Relaxed structures: PbGaAlSe4

In PbGaAlSe4, a fraction x of the Pb atoms was replaced by Ba. Every composition used one cell of 14 atoms with 2 of these sites, and the atoms and the lattice relaxed.

PbGaAlSe4 (P4/nbm), relaxed in MS0 (VASP):
{"group": "P4/nbm", "origin": 2, "cell": {"a": 7.753, "c": 6.257}, "sites": [["Al", "2c", 0.25, 0.75, 0], ["Ga", "2d", 0.25, 0.75, 0.5], ["Pb", "2a", 0.25, 0.25, 0], ["Se", "8m", 0.0819, 0.5819, 0.2438]]}

PbGaAlSe4 (P4/nbm), relaxed in r2SCAN+rVV10 (our DFT code):
{"group": "P4/nbm", "origin": 2, "cell": {"a": 7.663, "c": 6.206}, "sites": [["Al", "2c", 0.25, 0.75, 0], ["Ga", "2d", 0.25, 0.75, 0.5], ["Pb", "2a", 0.25, 0.25, 0], ["Se", "8m", 0.0796, 0.5796, 0.2462]]}

PbGaAlSe4 (P4/nbm), relaxed in optB88-vdW (CP2K):
{"group": "P4/nbm", "origin": 2, "cell": {"a": 7.854, "c": 6.304}, "sites": [["Al", "2c", 0.25, 0.75, 0], ["Ga", "2d", 0.25, 0.75, 0.5], ["Pb", "2a", 0.25, 0.25, 0], ["Se", "8m", 0.0812, 0.5812, 0.2437]]}

BaPbGa2Al2Se8 (P422), relaxed in HSE06 (our DFT code):
{"group": "P422", "cell": {"a": 7.915, "c": 6.239}, "sites": [["Al", "2e", 0, 0.5, 0], ["Ba", "1a", 0, 0, 0], ["Ga", "2f", 0, 0.5, 0.5], ["Pb", "1c", 0.5, 0.5, 0], ["Se", "8p", 0.1698, 0.3408, 0.2454]]}

BaPbGa2Al2Se8 (P422), relaxed in PBEsol (our DFT code):
{"group": "P422", "cell": {"a": 7.771, "c": 6.188}, "sites": [["Al", "2e", 0, 0.5, 0], ["Ba", "1a", 0, 0, 0], ["Ga", "2f", 0, 0.5, 0.5], ["Pb", "1c", 0.5, 0.5, 0], ["Se", "8p", 0.1747, 0.3366, 0.2467]]}

BaPbGa2Al2Se8 (P422), relaxed in r2SCAN (our DFT code):
{"group": "P422", "cell": {"a": 7.919, "c": 6.232}, "sites": [["Al", "2e", 0, 0.5, 0], ["Ba", "1a", 0, 0, 0], ["Ga", "2f", 0, 0.5, 0.5], ["Pb", "1c", 0.5, 0.5, 0], ["Se", "8p", 0.1698, 0.3407, 0.2462]]}

BaPbGa2Al2Se8 (P422), relaxed in MS0 (VASP):
{"group": "P422", "cell": {"a": 7.94, "c": 6.265}, "sites": [["Al", "2e", 0, 0.5, 0], ["Ba", "1a", 0, 0, 0], ["Ga", "2f", 0, 0.5, 0.5], ["Pb", "1c", 0.5, 0.5, 0], ["Se", "8p", 0.1695, 0.3419, 0.245]]}

BaPbGa2Al2Se8 (P422), relaxed in r2SCAN+rVV10 (our DFT code):
{"group": "P422", "cell": {"a": 7.841, "c": 6.204}, "sites": [["Al", "2e", 0, 0.5, 0], ["Ba", "1a", 0, 0, 0], ["Ga", "2f", 0, 0.5, 0.5], ["Pb", "1c", 0.5, 0.5, 0], ["Se", "8p", 0.1718, 0.339, 0.2471]]}

BaPbGa2Al2Se8 (P422), relaxed in optB88-vdW (CP2K):
{"group": "P422", "cell": {"a": 8.001, "c": 6.302}, "sites": [["Al", "2e", 0, 0.5, 0], ["Ba", "1a", 0, 0, 0], ["Ga", "2f", 0, 0.5, 0.5], ["Pb", "1c", 0.5, 0.5, 0], ["Se", "8p", 0.17, 0.3388, 0.2445]]}

BaGaAlSe4 (P4/nbm), relaxed in MS0 (VASP):
{"group": "P4/nbm", "origin": 2, "cell": {"a": 8.155, "c": 6.254}, "sites": [["Al", "2c", 0.25, 0.75, 0], ["Ba", "2a", 0.25, 0.25, 0], ["Ga", "2d", 0.25, 0.75, 0.5], ["Se", "8m", 0.0905, 0.5905, 0.2462]]}

BaGaAlSe4 (P4/nbm), relaxed in r2SCAN+rVV10 (our DFT code):
{"group": "P4/nbm", "origin": 2, "cell": {"a": 8.031, "c": 6.203}, "sites": [["Al", "2c", 0.25, 0.75, 0], ["Ba", "2a", 0.25, 0.25, 0], ["Ga", "2d", 0.25, 0.75, 0.5], ["Se", "8m", 0.0876, 0.5876, 0.2483]]}

BaGaAlSe4 (P4/nbm), relaxed in optB88-vdW (CP2K):
{"group": "P4/nbm", "origin": 2, "cell": {"a": 8.154, "c": 6.297}, "sites": [["Al", "2c", 0.25, 0.75, 0], ["Ba", "2a", 0.25, 0.25, 0], ["Ga", "2d", 0.25, 0.75, 0.5], ["Se", "8m", 0.0876, 0.5876, 0.2455]]}
